Relaxed structures: P-3m1 Ag2F(01-11) on I4/mmm La2O2Te(103)

6 cells of Ag2F(01-11) on 3 of La2O2Te(103), with [2-1-10] along [3-1-1]; the film is strained by +3.7% and −4.2% in the plane and +1.0% along its normal. The learned potential PET-MAD placed the film on the substrate, for up to three pairs of terminations. DFT then relaxed up to 6 Å on each side of the interface, with the rest of the substrate held and the rest of the film rigid, and the same atoms of each slab alone.

The interface (60 Ag, 30 F, 42 La, 42 O and 21 Te atoms), relaxed in r2SCAN+rVV10:
195
Lattice="2.0565 8.9872 0 -12.339 0 0 0 0 44.8" pbc="T T F"
O -10.281 4.047 6.687
O -6.168 4.047 6.687
O -2.055 4.047 6.687
La -10.285 1.771 7.357
La -6.172 1.771 7.357
La -2.059 1.771 7.357
La -8.232 4.905 7.387
La -4.119 4.905 7.387
La -0.006 4.905 7.387
Te -10.29 7.929 7.353
Te -6.176 7.929 7.353
Te -2.063 7.929 7.353
O -8.227 2.67 8.102
O -4.114 2.67 8.102
O -0.001 2.67 8.102
O -10.282 1.33 9.615
O -6.169 1.33 9.615
O -2.056 1.33 9.615
La -8.228 7.998 10.222
La -4.115 7.998 10.222
La -0.002 7.998 10.222
Te -10.282 5.098 10.297
Te -6.169 5.098 10.297
Te -2.056 5.098 10.297
La -8.227 2.172 10.453
La -4.114 2.172 10.453
La -0.001 2.172 10.453
O -10.283 8.901 11.079
O -6.17 8.901 11.079
O -2.057 8.901 11.079
O -8.226 7.506 12.557
O -4.113 7.506 12.557
O 0 7.506 12.557
La -8.226 5.225 13.232
La -4.113 5.225 13.232
La 0 5.225 13.232
Te -10.283 2.307 13.305
Te -6.17 2.307 13.305
Te -2.057 2.307 13.305
La -10.283 8.375 13.378
La -6.17 8.375 13.378
La -2.057 8.375 13.378
O -10.283 6.094 14.053
O -6.169 6.094 14.053
O -2.056 6.094 14.053
O -8.226 4.683 15.548
O -4.113 4.683 15.548
O 0 4.683 15.548
La -8.226 2.402 16.223
La -4.113 2.402 16.223
La 0 2.402 16.223
Te -8.226 8.47 16.296
Te -4.113 8.47 16.296
Te 0 8.47 16.296
La -10.283 5.552 16.369
La -6.17 5.552 16.369
La -2.057 5.552 16.369
O -10.283 3.271 17.044
O -6.17 3.271 17.044
O -2.057 3.271 17.044
O -8.226 1.859 18.539
O -4.113 1.859 18.539
O 0 1.859 18.539
La -10.283 8.565 19.214
La -6.169 8.565 19.214
La -2.057 8.565 19.214
Te -8.226 5.647 19.287
Te -4.113 5.647 19.287
Te 0 5.647 19.287
La -10.283 2.728 19.36
La -6.17 2.728 19.36
La -2.057 2.728 19.36
O -10.283 0.447 20.035
O -6.17 0.447 20.035
O -2.057 0.447 20.035
O -2.043 8.038 21.531
O -10.296 8.054 21.548
O -6.171 8.05 21.535
La -10.287 5.725 22.183
La -2.041 5.724 22.172
La -6.185 5.779 22.218
Te -0.004 2.745 22.345
Te -8.215 2.817 22.282
Te -4.11 2.817 22.269
La -8.229 8.917 22.343
La -4.101 8.905 22.347
La -0.008 8.902 22.352
O -4.089 6.63 23
O -8.251 6.667 23.02
O -0.006 6.641 23.059
O -10.288 5.08 24.352
O -2.065 5.121 24.403
O -6.164 5.275 24.509
La -6.159 2.989 25.068
Te -8.213 0.029 25.234
La -2.131 2.935 25.312
La -4.04 6.101 25.311
Te -4.213 0.071 25.398
La -10.24 2.986 25.412
La -0.026 5.967 25.36
La -8.274 6.073 25.378
Te -12.313 0.009 25.628
O -4.198 3.862 25.936
O -0.071 3.714 26.02
O -8.072 3.785 26.016
F -10.272 5.487 26.779
F -2.069 5.851 26.994
Ag 0.07 8.94 27.466
F -2.624 2.328 27.623
F -8.067 6.903 27.61
F -9.827 2.35 27.677
Ag -7.906 0.037 27.939
Ag -5.266 1.119 27.984
Ag -7.348 3.072 28.116
Ag -4.606 3.903 28.203
Ag -11.697 0.993 28.288
Ag -0.819 3.388 28.445
Ag -3.733 7.144 28.421
Ag -10.218 7.28 28.448
Ag -6.181 6.103 28.476
F -1.718 8.23 28.647
Ag -10.695 4.318 28.687
Ag -0.457 6.215 28.691
F -8.983 0.509 30.017
F -8.54 3.657 30.251
Ag -6.85 1.492 30.413
Ag -4.321 2.413 30.61
F -2.265 3.545 30.589
Ag -6.281 4.332 30.622
Ag -3.776 5.396 30.593
F -7.505 6.496 30.578
F -2.733 0.62 30.691
Ag -0.692 1.611 30.691
Ag -10.465 2.373 30.676
Ag -5.422 7.641 30.723
Ag -9.02 8.537 30.71
Ag -2.852 8.547 30.749
Ag -9.736 5.707 30.773
F -1.607 6.439 30.789
Ag 0.665 7.673 30.767
Ag 0.012 4.537 30.857
Ag -9.96 0.812 33.015
Ag -3.79 0.812 33.015
Ag -9.274 3.808 33.015
Ag -3.105 3.808 33.015
Ag -8.589 6.804 33.015
Ag -2.419 6.804 33.015
F -7.821 1.875 33.059
F -1.651 1.875 33.059
Ag -5.68 2.931 33.093
Ag 0.49 2.931 33.093
F -7.135 4.87 33.059
F -0.966 4.87 33.059
Ag -4.994 5.927 33.093
Ag 1.175 5.927 33.093
F -6.45 7.866 33.059
F -0.28 7.866 33.059
Ag -4.309 8.923 33.093
Ag 1.861 8.923 33.093
F -7.284 0.174 35.43
F -1.114 0.174 35.43
Ag -11.345 1.22 35.447
Ag -5.176 1.22 35.447
Ag -8.761 2.164 35.404
Ag -2.592 2.164 35.404
F -6.598 3.17 35.43
F -0.429 3.17 35.43
Ag -10.659 4.215 35.447
Ag -4.49 4.215 35.447
Ag -8.076 5.16 35.404
Ag -1.906 5.16 35.404
F -5.913 6.166 35.43
F 0.257 6.166 35.43
Ag -9.974 7.211 35.447
Ag -3.804 7.211 35.447
Ag -7.39 8.155 35.404
Ag -1.221 8.155 35.404
Ag -8.355 0.496 37.749
Ag -2.185 0.496 37.749
Ag -7.669 3.492 37.749
Ag -1.5 3.492 37.749
Ag -6.984 6.488 37.749
Ag -0.814 6.488 37.749
Ag -10.302 2.547 37.791
Ag -4.132 2.547 37.791
Ag -9.616 5.543 37.791
Ag -3.447 5.543 37.791
Ag -8.931 8.539 37.791
Ag -2.761 8.539 37.791
F -6.249 1.53 38.086
F -0.08 1.53 38.086
F -5.564 4.526 38.086
F 0.606 4.526 38.086
F -4.878 7.521 38.086
F 1.291 7.521 38.086

The strained slab of P-3m1 Ag2F(01-11) alone (60 Ag and 30 F atoms), relaxed in r2SCAN+rVV10:
90
Lattice="2.0565 8.9872 0 -12.339 0 0 0 0 24" pbc="T T F"
F -9.365 2.184 7.039
F -3.197 2.184 7.034
F -8.681 5.179 7.038
F -2.511 5.18 7.035
F -7.996 8.175 7.037
F -1.825 8.176 7.036
Ag -7.939 0.218 7.309
Ag -1.77 0.22 7.309
Ag -11.495 1.155 7.265
Ag -5.326 1.156 7.265
Ag -7.253 3.215 7.309
Ag -1.084 3.215 7.309
Ag -10.81 4.151 7.266
Ag -4.64 4.151 7.264
Ag -6.568 6.211 7.308
Ag -0.399 6.211 7.309
Ag -10.125 7.147 7.265
Ag -3.955 7.147 7.265
F -8.99 0.528 9.623
F -2.82 0.529 9.624
Ag -10.424 2.481 9.61
Ag -4.254 2.482 9.61
F -8.304 3.524 9.623
F -2.134 3.524 9.624
Ag -9.738 5.477 9.61
Ag -3.569 5.476 9.609
F -7.618 6.52 9.622
F -1.449 6.52 9.624
Ag -9.053 8.473 9.61
Ag -2.883 8.473 9.609
Ag -6.829 1.545 9.653
Ag -0.659 1.544 9.654
Ag -6.143 4.541 9.653
Ag 0.026 4.541 9.654
Ag -5.457 7.536 9.654
Ag 0.712 7.536 9.653
Ag -9.941 0.773 11.963
Ag -3.771 0.773 11.963
F -7.802 1.836 12.007
F -1.633 1.836 12.007
Ag -5.661 2.892 12.041
Ag 0.509 2.892 12.041
Ag -9.255 3.769 11.963
Ag -3.086 3.769 11.963
F -7.117 4.831 12.007
F -0.947 4.831 12.007
Ag -4.975 5.888 12.041
Ag 1.194 5.888 12.041
Ag -8.57 6.765 11.963
Ag -2.4 6.765 11.963
F -6.431 7.827 12.007
F -0.262 7.827 12.007
Ag -4.29 8.884 12.041
Ag 1.88 8.884 12.041
F -7.265 0.136 14.378
F -1.096 0.136 14.378
Ag -11.326 1.181 14.395
Ag -5.157 1.181 14.395
Ag -8.743 2.125 14.352
Ag -2.573 2.125 14.352
F -6.58 3.131 14.378
F -0.41 3.131 14.378
Ag -10.641 4.176 14.395
Ag -4.471 4.176 14.395
Ag -8.057 5.12 14.352
Ag -1.888 5.12 14.352
F -5.894 6.127 14.378
F 0.275 6.127 14.378
Ag -9.955 7.172 14.395
Ag -3.786 7.172 14.395
Ag -7.372 8.116 14.352
Ag -1.202 8.116 14.352
Ag -8.336 0.458 16.697
Ag -2.167 0.458 16.697
Ag -10.283 2.508 16.739
Ag -4.114 2.508 16.739
Ag -7.651 3.453 16.697
Ag -1.481 3.453 16.697
Ag -9.598 5.504 16.739
Ag -3.428 5.504 16.739
Ag -6.965 6.449 16.697
Ag -0.796 6.449 16.697
Ag -8.912 8.5 16.739
Ag -2.743 8.5 16.739
F -6.23 1.491 17.034
F -0.061 1.491 17.034
F -5.545 4.487 17.034
F 0.625 4.487 17.034
F -4.859 7.482 17.034
F 1.31 7.482 17.034
